Relaxed point defects in Sn2Ge7Si2 (P42/ncm)

Each is one defect in a periodic cell, named by the atoms that it adds and removes. Nearby atoms may have rearranged, and its site needn't be the most stable one. Unless it was free, the lattice is the bulk crystal's, which may come from another functional.

One Ge vacancy (Ge111Si32Sn32, charge -4), loosely relaxed in r2SCAN:
175
Lattice="11.358 0 0 0 11.358 0 0 0 33.5387" pbc="T T T"
Sn 0.4 0.4 1.201
Sn 6.071 0.412 1.185
Sn 2.438 2.438 1.2
Sn 8.126 2.431 1.182
Sn 0.408 6.069 1.182
Sn 2.428 8.124 1.184
Sn 8.106 8.107 1.25
Sn 6.089 6.088 1.252
Ge 4.26 1.423 2.787
Ge 9.936 1.421 2.786
Ge 7.115 4.244 2.789
Ge 1.421 4.261 2.787
Ge 4.244 7.115 2.788
Ge 9.954 7.086 2.786
Ge 1.419 9.937 2.786
Ge 7.086 9.956 2.786
Si 5.633 2.888 4.143
Si 11.308 2.891 4.141
Si 2.887 5.633 4.143
Si 8.579 5.623 4.145
Si 5.622 8.579 4.145
Si 11.311 8.567 4.143
Si 2.891 11.308 4.14
Si 8.567 11.312 4.143
Ge 1.421 1.422 5.444
Ge 7.099 7.1 5.438
Ge 7.099 1.42 5.451
Ge 1.42 7.1 5.451
Ge 4.264 4.264 5.573
Ge 9.943 4.256 5.584
Ge 4.255 9.944 5.583
Ge 9.935 9.935 5.573
Ge 0.024 0.024 6.935
Ge 5.703 0.025 6.944
Ge 2.817 2.817 6.936
Ge 8.495 2.815 6.943
Ge 0.025 5.703 6.944
Ge 5.706 5.707 6.936
Ge 2.815 8.496 6.943
Ge 8.491 8.492 6.935
Ge 4.257 1.422 8.366
Ge 9.939 1.418 8.366
Ge 1.422 4.258 8.367
Ge 7.099 4.261 8.366
Ge 4.261 7.099 8.366
Ge 9.935 7.099 8.366
Ge 1.418 9.94 8.366
Ge 7.099 9.936 8.366
Ge 5.649 2.869 9.787
Ge 11.329 2.868 9.787
Ge 2.869 5.65 9.788
Ge 8.546 5.651 9.788
Ge 5.651 8.547 9.789
Ge 11.328 8.548 9.787
Ge 2.867 11.33 9.788
Ge 8.547 11.328 9.787
Ge 7.098 1.419 11.149
Ge 1.418 7.098 11.149
Ge 1.418 1.419 11.151
Ge 7.098 7.098 11.152
Ge 4.258 4.259 11.292
Ge 9.937 4.259 11.292
Ge 4.258 9.937 11.292
Ge 9.937 9.937 11.292
Si 0.049 0.05 12.588
Si 5.729 0.05 12.587
Si 2.789 2.789 12.587
Si 8.466 2.789 12.586
Si 0.049 5.729 12.587
Si 5.728 5.729 12.588
Si 2.788 8.467 12.587
Si 8.467 8.468 12.588
Ge 4.26 1.421 13.95
Ge 9.937 1.421 13.95
Ge 1.421 4.26 13.95
Ge 7.099 4.26 13.95
Ge 4.259 7.1 13.951
Ge 9.938 7.1 13.95
Ge 1.42 9.938 13.95
Ge 7.099 9.939 13.95
Sn 5.267 3.254 15.522
Sn 10.945 3.254 15.519
Sn 3.253 5.268 15.522
Sn 8.932 5.267 15.518
Sn 5.266 8.933 15.519
Sn 10.945 8.932 15.522
Sn 3.253 10.946 15.519
Sn 8.931 10.946 15.522
Sn 2.425 0.417 18.084
Sn 8.099 0.416 18.085
Sn 0.414 2.426 18.085
Sn 6.099 2.426 18.085
Sn 2.425 6.099 18.086
Sn 8.102 6.097 18.08
Sn 0.415 8.101 18.085
Sn 6.094 8.104 18.08
Ge 4.262 1.422 19.645
Ge 9.936 1.418 19.645
Ge 1.42 4.263 19.645
Ge 7.106 4.261 19.646
Ge 4.259 7.107 19.647
Ge 9.939 7.093 19.645
Ge 1.418 9.938 19.644
Ge 7.091 9.94 19.646
Si 2.891 2.892 21.009
Si 8.571 2.888 21.014
Si 5.628 5.629 21.001
Si 11.309 5.627 21.014
Si 2.886 8.572 21.013
Si 8.57 8.572 20.999
Si 5.625 11.31 21.015
Si 11.307 11.308 21.01
Ge 1.42 1.421 22.31
Ge 7.097 1.421 22.32
Ge 1.418 7.1 22.32
Ge 7.1 7.102 22.292
Ge 9.956 4.24 22.448
Ge 4.264 4.266 22.442
Ge 9.933 9.934 22.442
Ge 4.238 9.957 22.448
Ge 2.798 0.044 23.837
Ge 8.517 0.04 23.818
Ge 0.042 2.8 23.836
Ge 5.68 2.805 23.819
Ge 2.804 5.685 23.818
Ge 8.5 5.702 23.778
Ge 0.038 8.518 23.819
Ge 5.7 8.502 23.779
Ge 7.114 4.252 25.194
Ge 4.25 7.117 25.195
Ge 9.949 7.085 25.196
Ge 7.084 9.951 25.196
Ge 10.026 1.346 25.281
Ge 4.169 1.499 25.283
Ge 1.497 4.176 25.279
Ge 1.343 10.029 25.282
Ge 8.589 2.856 26.598
Ge 11.345 5.61 26.598
Ge 5.66 5.661 26.584
Ge 8.537 8.538 26.585
Ge 2.853 8.591 26.597
Ge 5.61 11.347 26.597
Ge 0.195 0.199 26.951
Ge 2.64 2.65 26.952
Ge 7.1 1.421 27.927
Ge 1.42 7.101 27.927
Ge 7.099 7.099 27.944
Ge 4.246 4.249 28.019
Ge 9.951 9.953 28.017
Ge 10.082 4.118 28.126
Ge 4.122 10.079 28.123
Si 2.374 0.466 29.024
Si 0.486 2.358 29.001
Si 8.476 0.028 29.341
Si 5.721 2.813 29.34
Si 2.811 5.723 29.342
Si 8.52 5.676 29.305
Si 0.027 8.477 29.341
Si 5.677 8.519 29.307
Ge 10.075 1.396 30.542
Ge 1.444 4.127 30.545
Ge 4.133 1.444 30.553
Ge 1.397 10.067 30.552
Ge 7.129 4.251 30.685
Ge 4.252 7.128 30.686
Ge 9.945 7.069 30.682
Ge 7.069 9.945 30.683
Sn 9.003 3.178 32.141
Sn 11.016 5.194 32.141
Sn 3.184 9.002 32.147
Sn 5.199 11.016 32.147
Sn 3.296 3.298 32.202
Sn 5.311 5.309 32.227
Sn 8.888 8.887 32.226
Sn 10.899 10.903 32.201

One Ge vacancy (Ge111Si32Sn32, charge -1, atomic moments summing to 0.5 μB), loosely relaxed in r2SCAN:
175
Lattice="11.358 0 0 0 11.358 0 0 0 33.5387" pbc="T T T"
Sn 0.368 0.35 1.25
Sn 8.151 2.493 1.25
Sn 0.466 5.966 1.282
Sn 6.114 6.131 1.278
Sn 2.406 8.069 1.277
Sn 8.052 8.238 1.284
Sn 5.755 0.952 1.663
Sn 2.763 1.893 1.66
Ge 9.939 1.423 2.815
Ge 1.589 4.085 2.804
Ge 7.203 4.33 2.815
Ge 4.26 7.102 2.831
Ge 9.939 7.102 2.772
Ge 1.317 9.871 2.813
Ge 6.931 10.119 2.809
Si 2.748 0.057 3.993
Si 5.775 2.782 3.993
Si 11.314 2.896 4.158
Si 2.929 5.582 4.166
Si 8.595 5.698 4.185
Si 11.286 8.502 4.185
Si 5.595 8.617 4.167
Si 8.568 11.307 4.16
Ge 1.367 1.41 5.465
Ge 7.156 1.432 5.469
Ge 4.328 4.131 5.475
Ge 1.44 7.064 5.45
Ge 7.083 7.134 5.451
Ge 4.197 10.067 5.477
Ge 9.963 4.298 5.578
Ge 9.919 9.903 5.578
Ge 5.694 0.049 6.903
Ge 11.355 0.001 6.939
Ge 2.824 2.796 6.9
Ge 8.528 2.841 6.94
Ge 5.707 5.656 6.877
Ge 2.815 8.542 6.875
Ge 0.048 5.706 6.958
Ge 8.476 8.492 6.957
Ge 4.257 1.422 8.346
Ge 1.444 4.247 8.345
Ge 7.108 4.265 8.346
Ge 4.26 7.101 8.283
Ge 1.414 9.931 8.345
Ge 7.077 9.951 8.34
Ge 9.94 1.42 8.36
Ge 9.939 7.099 8.359
Ge 2.874 5.668 9.743
Ge 5.647 8.532 9.744
Ge 5.655 2.869 9.759
Ge 11.347 2.86 9.766
Ge 8.548 5.652 9.772
Ge 11.33 8.545 9.772
Ge 2.864 11.327 9.76
Ge 8.531 11.337 9.764
Ge 1.426 1.416 11.131
Ge 7.096 1.424 11.13
Ge 1.421 7.095 11.122
Ge 7.098 7.101 11.121
Ge 4.268 4.274 11.25
Ge 9.944 4.252 11.259
Ge 4.252 9.924 11.252
Ge 9.933 9.943 11.258
Si 5.725 0.043 12.547
Si 2.797 2.796 12.548
Si 0.05 0.05 12.558
Si 8.47 2.788 12.559
Si 0.054 5.724 12.554
Si 5.733 5.735 12.558
Si 2.786 8.462 12.559
Si 8.466 8.471 12.554
Ge 4.261 1.42 13.91
Ge 9.941 1.42 13.92
Ge 1.425 4.257 13.916
Ge 7.103 4.263 13.918
Ge 4.26 7.1 13.922
Ge 9.94 7.099 13.91
Ge 1.418 9.936 13.918
Ge 7.097 9.941 13.915
Sn 5.27 3.25 15.477
Sn 10.948 3.255 15.481
Sn 3.26 5.26 15.481
Sn 8.94 5.266 15.48
Sn 5.263 8.939 15.481
Sn 10.94 8.932 15.48
Sn 3.252 10.948 15.477
Sn 8.932 10.944 15.481
Sn 2.424 0.414 18.04
Sn 8.102 0.414 18.041
Sn 0.415 2.424 18.041
Sn 6.094 2.423 18.039
Sn 2.426 6.09 18.041
Sn 8.103 6.095 18.038
Sn 0.415 8.1 18.038
Sn 6.093 8.105 18.041
Ge 4.259 1.42 19.603
Ge 9.937 1.42 19.603
Ge 1.421 4.257 19.606
Ge 7.101 4.259 19.601
Ge 4.259 7.099 19.604
Ge 9.937 7.099 19.604
Ge 1.42 9.935 19.601
Ge 7.1 9.937 19.606
Si 2.892 2.888 20.968
Si 8.572 2.893 20.964
Si 5.63 5.628 20.963
Si 11.308 5.629 20.965
Si 2.892 8.571 20.965
Si 8.572 8.57 20.966
Si 5.63 11.31 20.967
Si 11.307 11.306 20.962
Ge 1.421 1.414 22.26
Ge 7.101 1.426 22.26
Ge 1.422 7.099 22.259
Ge 7.101 7.099 22.259
Ge 4.262 4.26 22.399
Ge 9.941 4.26 22.399
Ge 4.261 9.939 22.399
Ge 9.94 9.939 22.399
Ge 2.811 0.024 23.764
Ge 8.492 0.031 23.757
Ge 0.03 2.81 23.756
Ge 5.709 2.816 23.764
Ge 2.813 5.707 23.76
Ge 8.494 5.709 23.759
Ge 0.029 8.49 23.759
Ge 5.709 8.491 23.759
Ge 4.26 1.42 25.178
Ge 9.939 1.421 25.177
Ge 1.422 4.256 25.175
Ge 7.104 4.267 25.183
Ge 4.26 7.1 25.179
Ge 9.94 7.1 25.179
Ge 1.419 9.93 25.184
Ge 7.101 9.941 25.175
Ge 2.87 2.869 26.601
Ge 8.543 2.862 26.601
Ge 5.656 5.664 26.608
Ge 11.335 5.65 26.598
Ge 2.864 8.534 26.611
Ge 8.544 8.547 26.599
Ge 5.649 11.328 26.599
Ge 11.335 11.335 26.6
Ge 1.431 1.417 27.951
Ge 7.086 1.423 27.95
Ge 1.424 7.077 27.969
Ge 7.096 7.119 27.967
Ge 4.263 4.262 28.096
Ge 9.94 4.259 28.088
Ge 4.257 9.935 28.097
Ge 9.937 9.938 28.087
Si 2.797 0.054 29.395
Si 8.452 0.054 29.374
Si 0.066 2.786 29.376
Si 5.719 2.784 29.395
Si 2.797 5.713 29.42
Si 8.46 5.73 29.379
Si 0.057 8.465 29.379
Si 5.723 8.483 29.418
Ge 9.937 1.421 30.696
Ge 7.082 4.267 30.733
Ge 9.935 7.101 30.72
Ge 1.438 9.926 30.733
Ge 4.257 1.42 30.764
Ge 1.452 4.205 30.775
Ge 4.259 7.1 30.771
Ge 7.066 9.993 30.773
Sn 8.946 3.259 32.246
Sn 10.935 10.943 32.244
Sn 5.232 5.224 32.319
Sn 10.961 5.271 32.26
Sn 8.917 8.934 32.261
Sn 3.289 8.977 32.32
Sn 3.214 3.143 32.456
Sn 5.307 11.057 32.456

One Ge vacancy (Ge111Si32Sn32, charge -3, atomic moments summing to 0.6 μB), loosely relaxed in r2SCAN:
175
Lattice="11.358 0 0 0 11.358 0 0 0 33.5387" pbc="T T T"
Sn 0.403 0.403 1.224
Sn 6.079 0.409 1.21
Sn 2.437 2.437 1.221
Sn 8.122 2.433 1.205
Sn 0.406 6.076 1.208
Sn 2.431 8.119 1.209
Sn 6.089 6.089 1.264
Sn 8.107 8.108 1.262
Ge 4.261 1.42 2.799
Ge 9.937 1.424 2.799
Ge 7.114 4.246 2.805
Ge 1.42 4.261 2.799
Ge 4.246 7.112 2.806
Ge 9.952 7.09 2.805
Ge 1.423 9.938 2.8
Ge 7.089 9.952 2.806
Si 5.629 2.889 4.155
Si 11.308 2.892 4.154
Si 2.888 5.629 4.155
Si 8.575 5.626 4.16
Si 5.626 8.575 4.16
Si 11.311 8.571 4.155
Si 2.892 11.308 4.154
Si 8.571 11.312 4.155
Ge 1.42 1.421 5.455
Ge 7.098 1.42 5.457
Ge 1.419 7.099 5.458
Ge 7.1 7.099 5.457
Ge 4.26 4.26 5.587
Ge 9.942 4.256 5.593
Ge 4.257 9.942 5.594
Ge 9.937 9.938 5.588
Ge 0.024 0.025 6.946
Ge 2.814 2.814 6.947
Ge 8.493 2.815 6.949
Ge 5.702 5.703 6.946
Ge 2.814 8.494 6.949
Ge 8.494 8.494 6.947
Ge 5.704 0.026 6.952
Ge 0.025 5.704 6.952
Ge 4.257 1.421 8.374
Ge 9.939 1.419 8.372
Ge 1.42 4.258 8.373
Ge 7.099 4.261 8.373
Ge 4.26 7.1 8.372
Ge 9.936 7.099 8.374
Ge 1.418 9.94 8.372
Ge 7.099 9.937 8.374
Ge 5.649 2.869 9.791
Ge 11.327 2.869 9.792
Ge 2.868 5.65 9.791
Ge 8.547 5.65 9.794
Ge 5.649 8.548 9.793
Ge 11.328 8.548 9.791
Ge 2.867 11.329 9.792
Ge 8.548 11.329 9.791
Ge 1.418 1.42 11.149
Ge 7.097 1.419 11.149
Ge 1.419 7.099 11.149
Ge 7.097 7.098 11.152
Ge 4.258 4.259 11.293
Ge 9.937 4.259 11.296
Ge 4.257 9.938 11.295
Ge 9.937 9.938 11.293
Si 0.05 0.052 12.585
Si 5.73 0.051 12.586
Si 2.787 2.788 12.585
Si 8.465 2.787 12.585
Si 0.051 5.731 12.586
Si 5.729 5.729 12.586
Si 2.787 8.466 12.586
Si 8.467 8.467 12.585
Ge 4.259 1.42 13.946
Ge 9.939 1.422 13.946
Ge 1.42 4.26 13.946
Ge 7.099 4.259 13.946
Ge 4.259 7.1 13.946
Ge 9.939 7.1 13.946
Ge 1.42 9.939 13.946
Ge 7.1 9.939 13.946
Sn 5.264 3.255 15.51
Sn 10.945 3.254 15.51
Sn 3.253 5.266 15.51
Sn 8.935 5.264 15.509
Sn 5.263 8.936 15.508
Sn 10.944 8.935 15.51
Sn 3.253 10.946 15.511
Sn 8.933 10.946 15.51
Sn 2.423 0.415 18.067
Sn 8.103 0.417 18.067
Sn 0.413 2.425 18.067
Sn 6.091 2.424 18.067
Sn 2.422 6.094 18.067
Sn 8.103 6.094 18.065
Sn 0.415 8.105 18.067
Sn 6.092 8.105 18.065
Ge 4.258 1.417 19.631
Ge 9.937 1.421 19.631
Ge 1.416 4.26 19.63
Ge 7.098 4.259 19.628
Ge 4.258 7.099 19.628
Ge 9.939 7.099 19.628
Ge 1.42 9.939 19.631
Ge 7.097 9.941 19.628
Si 2.887 2.888 20.992
Si 8.566 2.891 20.993
Si 5.627 5.628 20.99
Si 11.304 5.629 20.993
Si 2.89 8.568 20.992
Si 8.571 8.573 20.989
Si 5.628 11.306 20.994
Si 11.308 11.309 20.995
Ge 1.418 1.421 22.298
Ge 7.098 1.419 22.296
Ge 1.417 7.099 22.293
Ge 7.099 7.102 22.284
Ge 4.259 4.261 22.424
Ge 9.942 4.253 22.423
Ge 4.252 9.944 22.424
Ge 9.936 9.938 22.428
Ge 2.814 0.028 23.798
Ge 8.506 0.033 23.797
Ge 0.027 2.818 23.799
Ge 5.693 2.812 23.793
Ge 2.813 5.698 23.791
Ge 8.496 5.706 23.776
Ge 0.032 8.506 23.794
Ge 5.706 8.499 23.778
Ge 9.998 1.379 25.239
Ge 4.2 1.466 25.237
Ge 1.464 4.211 25.232
Ge 7.115 4.247 25.193
Ge 4.248 7.116 25.194
Ge 9.955 7.085 25.196
Ge 1.378 9.995 25.236
Ge 7.082 9.96 25.199
Ge 8.589 2.864 26.607
Ge 5.648 5.648 26.573
Ge 11.334 5.609 26.608
Ge 2.864 8.59 26.606
Ge 8.553 8.555 26.571
Ge 5.604 11.339 26.61
Ge 0.181 0.177 26.8
Ge 2.655 2.67 26.799
Ge 7.099 1.42 27.925
Ge 1.421 7.1 27.924
Ge 7.1 7.102 27.947
Ge 4.223 4.226 28.041
Ge 9.977 9.977 28.041
Ge 10.069 4.129 28.146
Ge 4.128 10.067 28.146
Si 2.403 0.426 29.117
Si 0.454 2.399 29.095
Si 8.511 5.687 29.305
Si 5.687 8.512 29.307
Si 8.486 0.05 29.351
Si 5.714 2.792 29.351
Si 2.793 5.718 29.352
Si 0.049 8.483 29.351
Ge 4.153 1.428 30.601
Ge 10.054 1.411 30.594
Ge 1.432 4.153 30.598
Ge 1.409 10.041 30.607
Ge 7.123 4.252 30.68
Ge 4.256 7.123 30.682
Ge 9.944 7.076 30.678
Ge 7.078 9.945 30.678
Sn 8.987 3.199 32.173
Sn 3.291 3.29 32.223
Sn 10.998 5.215 32.174
Sn 5.304 5.301 32.23
Sn 8.897 8.896 32.229
Sn 3.204 8.982 32.18
Sn 10.906 10.91 32.226
Sn 5.218 10.997 32.178

One Si vacancy (Ge112Si31Sn32, charge -2), relaxed in r2SCAN:
175
Lattice="11.358 0 0 0 11.358 0 0 0 33.5387" pbc="T T T"
Sn 0.421 0.423 1.286
Sn 6.098 0.426 1.291
Sn 2.441 2.443 1.292
Sn 8.12 2.448 1.295
Sn 0.414 6.099 1.292
Sn 6.098 6.103 1.289
Sn 2.436 8.122 1.294
Sn 8.119 8.125 1.294
Ge 4.272 1.436 2.859
Ge 9.956 1.437 2.852
Ge 1.429 4.271 2.856
Ge 7.109 4.278 2.858
Ge 4.272 7.115 2.855
Ge 9.949 7.115 2.859
Ge 1.431 9.956 2.857
Ge 7.11 9.956 2.857
Si 5.64 2.91 4.214
Si 11.322 2.902 4.216
Si 2.902 5.642 4.206
Si 8.582 5.645 4.217
Si 5.64 8.587 4.213
Si 11.318 8.588 4.213
Si 2.904 11.323 4.215
Si 8.588 11.328 4.205
Ge 1.437 1.434 5.521
Ge 7.124 1.444 5.503
Ge 1.434 7.114 5.504
Ge 7.113 7.121 5.515
Ge 4.268 4.279 5.644
Ge 9.955 4.274 5.645
Ge 4.275 9.957 5.648
Ge 9.954 9.964 5.643
Ge 0.045 0.036 7.014
Ge 5.735 0.047 6.99
Ge 2.836 2.831 7.009
Ge 8.514 2.833 7.006
Ge 0.039 5.724 6.998
Ge 5.713 5.723 6.999
Ge 2.832 8.502 6.997
Ge 8.508 8.526 6.999
Ge 4.308 1.441 8.416
Ge 9.961 1.439 8.431
Ge 1.43 4.277 8.422
Ge 7.115 4.287 8.418
Ge 4.274 7.116 8.43
Ge 9.955 7.135 8.409
Ge 1.441 9.934 8.426
Ge 7.118 9.969 8.431
Ge 11.339 2.897 9.847
Ge 2.885 5.659 9.843
Ge 8.537 5.717 9.815
Ge 5.669 8.57 9.842
Ge 2.916 11.333 9.799
Ge 5.703 2.88 9.854
Ge 11.355 8.542 9.856
Ge 8.575 11.349 9.857
Ge 1.487 1.427 11.123
Ge 7.166 1.455 11.24
Ge 1.429 7.07 11.225
Ge 7.097 7.141 11.229
Ge 4.298 4.278 11.333
Ge 9.905 4.326 11.291
Ge 9.958 9.936 11.343
Ge 4.28 9.954 11.342
Ge 0.1 0.09 12.629
Si 5.759 0.076 12.627
Si 2.815 2.795 12.574
Si 0.019 5.704 12.647
Si 5.73 5.746 12.65
Si 2.804 8.464 12.623
Si 8.473 2.926 12.658
Si 8.512 8.474 12.66
Ge 1.167 3.956 13.944
Ge 4.264 1.425 13.972
Ge 4.188 7.041 13.991
Ge 1.467 9.916 13.994
Ge 7.198 10.034 13.989
Ge 7.154 4.411 14.057
Ge 9.875 7.011 14.062
Sn 10.387 1.983 14.226
Sn 5.253 3.308 15.501
Sn 3.037 5.124 15.518
Sn 5.295 8.934 15.512
Sn 10.93 8.932 15.514
Sn 9.243 4.94 15.635
Sn 3.28 10.946 15.575
Sn 9.084 11.117 15.584
Sn 0.203 2.627 17.673
Sn 2.263 0.572 18.03
Sn 8.1 6.092 17.968
Sn 8.102 0.445 18.124
Sn 6.067 2.443 18.064
Sn 2.356 6.069 18.095
Sn 0.391 8.126 18.078
Sn 6.095 8.096 18.069
Ge 4.196 1.43 19.582
Ge 10.002 1.531 19.556
Ge 1.293 4.186 19.562
Ge 7.092 4.303 19.597
Ge 4.224 7.113 19.597
Ge 9.884 7.1 19.599
Ge 1.411 9.996 19.585
Ge 7.056 9.951 19.628
Si 2.842 2.92 20.932
Si 8.557 2.906 20.935
Si 11.283 5.639 20.94
Si 2.856 8.599 20.947
Si 11.272 11.349 20.931
Si 5.601 5.644 20.952
Si 8.545 8.585 20.963
Si 5.583 11.341 20.958
Ge 1.392 1.441 22.226
Ge 7.075 1.449 22.226
Ge 1.386 7.12 22.226
Ge 7.073 7.111 22.242
Ge 4.222 4.277 22.366
Ge 9.909 4.282 22.373
Ge 4.228 9.958 22.383
Ge 9.917 9.969 22.367
Ge 2.779 0.052 23.731
Ge 8.464 0.051 23.724
Ge 0.001 2.83 23.722
Ge 5.678 2.835 23.723
Ge 2.783 5.729 23.723
Ge 8.467 5.722 23.735
Ge 0.001 8.515 23.723
Ge 5.681 8.507 23.73
Ge 4.236 1.438 25.14
Ge 9.917 1.439 25.139
Ge 1.394 4.275 25.137
Ge 7.075 4.274 25.143
Ge 4.234 7.113 25.142
Ge 9.917 7.117 25.142
Ge 1.394 9.956 25.143
Ge 7.077 9.955 25.139
Ge 2.841 2.882 26.559
Ge 8.523 2.879 26.561
Ge 5.631 5.667 26.563
Ge 11.312 5.668 26.561
Ge 2.841 8.559 26.561
Ge 8.523 8.561 26.56
Ge 5.633 11.349 26.56
Ge 11.309 11.349 26.563
Ge 1.402 1.433 27.917
Ge 7.082 1.431 27.917
Ge 1.402 7.11 27.917
Ge 7.081 7.111 27.915
Ge 4.238 4.272 28.052
Ge 9.919 4.273 28.052
Ge 4.24 9.951 28.051
Ge 9.918 9.952 28.053
Si 2.773 0.065 29.349
Si 0.034 2.802 29.349
Si 5.713 2.8 29.347
Si 8.451 5.745 29.349
Si 0.034 8.479 29.347
Si 5.714 8.48 29.348
Si 8.451 0.065 29.352
Si 2.771 5.743 29.352
Ge 4.246 1.432 30.707
Ge 9.924 1.433 30.707
Ge 1.405 4.271 30.706
Ge 7.085 4.27 30.702
Ge 4.245 7.112 30.708
Ge 9.924 7.112 30.707
Ge 1.406 9.948 30.702
Ge 7.084 9.949 30.706
Sn 3.24 3.264 32.271
Sn 8.916 3.265 32.271
Sn 5.264 5.285 32.273
Sn 10.939 5.286 32.274
Sn 3.237 8.943 32.272
Sn 8.919 8.944 32.272
Sn 5.262 10.965 32.276
Sn 10.943 10.965 32.272

One interstitial Sn atom (Ge112Si32Sn33, charge +2), relaxed in r2SCAN:
177
Lattice="11.358 0 0 0 11.358 0 0 0 33.5387" pbc="T T T"
Sn 2.173 2.173 1.206
Sn 6.333 6.333 1.199
Sn 0.151 0.151 1.307
Sn 6.061 0.406 1.258
Sn 8.086 2.427 1.26
Sn 0.406 6.06 1.258
Sn 2.427 8.086 1.26
Sn 8.355 8.356 1.308
Sn 4.26 4.264 1.779
Ge 4.208 1.373 2.826
Ge 1.374 4.208 2.826
Ge 7.124 4.286 2.826
Ge 4.286 7.125 2.825
Ge 9.868 1.416 2.876
Ge 9.988 7.077 2.878
Ge 1.415 9.868 2.876
Ge 7.077 9.989 2.878
Si 11.282 2.844 4.22
Si 5.619 2.873 4.216
Si 2.874 5.62 4.217
Si 8.571 5.653 4.222
Si 5.653 8.571 4.221
Si 2.843 11.282 4.22
Si 11.317 8.537 4.253
Si 8.537 11.318 4.253
Ge 1.39 1.391 5.52
Ge 7.087 1.408 5.546
Ge 1.409 7.088 5.546
Ge 7.101 7.102 5.523
Ge 4.249 4.249 5.646
Ge 9.926 4.246 5.635
Ge 4.246 9.926 5.635
Ge 9.925 9.925 5.647
Ge 0.003 0.004 7.012
Ge 5.673 0.016 7.008
Ge 2.793 2.795 6.99
Ge 8.477 2.82 7.011
Ge 0.015 5.674 7.008
Ge 5.699 5.7 6.997
Ge 2.82 8.479 7.011
Ge 8.488 8.488 7.012
Ge 4.236 1.411 8.42
Ge 9.92 1.409 8.419
Ge 1.41 4.238 8.42
Ge 7.081 4.253 8.424
Ge 4.252 7.082 8.424
Ge 9.929 7.084 8.418
Ge 1.406 9.921 8.419
Ge 7.084 9.929 8.418
Ge 5.632 2.856 9.831
Ge 11.314 2.853 9.831
Ge 2.855 5.633 9.831
Ge 8.533 5.64 9.831
Ge 5.637 8.536 9.83
Ge 11.319 8.53 9.831
Ge 2.851 11.317 9.83
Ge 8.528 11.32 9.83
Ge 1.399 1.4 11.181
Ge 7.079 1.405 11.182
Ge 1.404 7.08 11.181
Ge 7.084 7.088 11.179
Ge 4.242 4.243 11.327
Ge 9.921 4.244 11.322
Ge 4.241 9.924 11.322
Ge 9.92 9.922 11.318
Si 0.032 0.033 12.606
Si 5.713 0.035 12.607
Si 2.768 2.77 12.606
Si 8.449 2.773 12.606
Si 0.034 5.714 12.607
Si 5.716 5.717 12.605
Si 2.77 8.451 12.605
Si 8.451 8.452 12.606
Ge 4.24 1.403 13.959
Ge 9.918 1.403 13.959
Ge 1.401 4.241 13.959
Ge 7.082 4.244 13.959
Ge 4.242 7.084 13.958
Ge 9.92 7.083 13.959
Ge 1.401 9.921 13.959
Ge 7.082 9.922 13.959
Sn 5.244 3.24 15.51
Sn 10.923 3.239 15.511
Sn 3.239 5.246 15.509
Sn 8.918 5.246 15.511
Sn 5.245 8.919 15.511
Sn 10.923 8.919 15.512
Sn 3.238 10.924 15.511
Sn 8.918 10.925 15.513
Sn 2.4 0.395 18.053
Sn 8.078 0.397 18.053
Sn 0.396 2.4 18.053
Sn 6.075 2.401 18.053
Sn 2.401 6.074 18.053
Sn 8.08 6.076 18.053
Sn 0.397 8.078 18.052
Sn 6.076 8.079 18.053
Ge 4.238 1.399 19.603
Ge 9.916 1.399 19.602
Ge 1.399 4.237 19.603
Ge 7.079 4.238 19.603
Ge 4.238 7.078 19.603
Ge 9.917 7.078 19.602
Ge 1.399 9.915 19.603
Ge 7.078 9.916 19.603
Si 2.873 2.872 20.956
Si 8.552 2.873 20.956
Si 5.609 5.608 20.955
Si 11.287 5.607 20.955
Si 2.873 8.551 20.956
Si 8.553 8.552 20.955
Si 5.608 11.286 20.956
Si 11.286 11.286 20.954
Ge 1.401 1.399 22.237
Ge 7.081 1.4 22.237
Ge 1.401 7.079 22.238
Ge 7.082 7.081 22.237
Ge 4.241 4.24 22.382
Ge 9.92 4.24 22.383
Ge 4.241 9.919 22.383
Ge 9.92 9.919 22.381
Ge 2.79 0.008 23.731
Ge 8.471 0.008 23.73
Ge 0.009 2.788 23.73
Ge 5.69 2.79 23.73
Ge 2.79 5.688 23.731
Ge 8.47 5.689 23.731
Ge 0.009 8.469 23.73
Ge 5.69 8.469 23.731
Ge 4.239 1.4 25.139
Ge 9.919 1.398 25.142
Ge 1.401 4.236 25.139
Ge 7.079 4.241 25.14
Ge 4.242 7.079 25.14
Ge 9.92 7.08 25.141
Ge 1.398 9.918 25.142
Ge 7.082 9.918 25.142
Ge 2.848 2.846 26.555
Ge 8.526 2.848 26.554
Ge 5.636 5.635 26.558
Ge 11.316 5.634 26.553
Ge 2.848 8.526 26.554
Ge 8.528 8.526 26.558
Ge 5.635 11.314 26.554
Ge 11.313 11.312 26.56
Ge 1.404 1.403 27.904
Ge 7.078 1.405 27.9
Ge 1.407 7.077 27.9
Ge 7.082 7.081 27.904
Ge 4.242 4.241 28.043
Ge 9.921 4.242 28.039
Ge 4.242 9.92 28.039
Ge 9.921 9.919 28.048
Si 2.776 0.037 29.329
Si 8.446 0.041 29.328
Si 0.038 2.775 29.329
Si 5.714 2.776 29.337
Si 2.778 5.713 29.337
Si 8.451 5.713 29.33
Si 0.043 8.445 29.328
Si 5.714 8.45 29.33
Ge 4.262 1.391 30.684
Ge 9.914 1.423 30.672
Ge 7.1 4.227 30.686
Ge 1.393 4.261 30.684
Ge 4.229 7.099 30.686
Ge 9.935 7.064 30.673
Ge 1.425 9.913 30.672
Ge 7.066 9.934 30.674
Sn 3.199 3.198 32.246
Sn 5.294 5.293 32.246
Sn 8.935 8.933 32.169
Sn 10.924 10.923 32.172
Sn 8.923 3.231 32.255
Sn 10.928 5.255 32.254
Sn 3.233 8.922 32.255
Sn 5.256 10.926 32.254
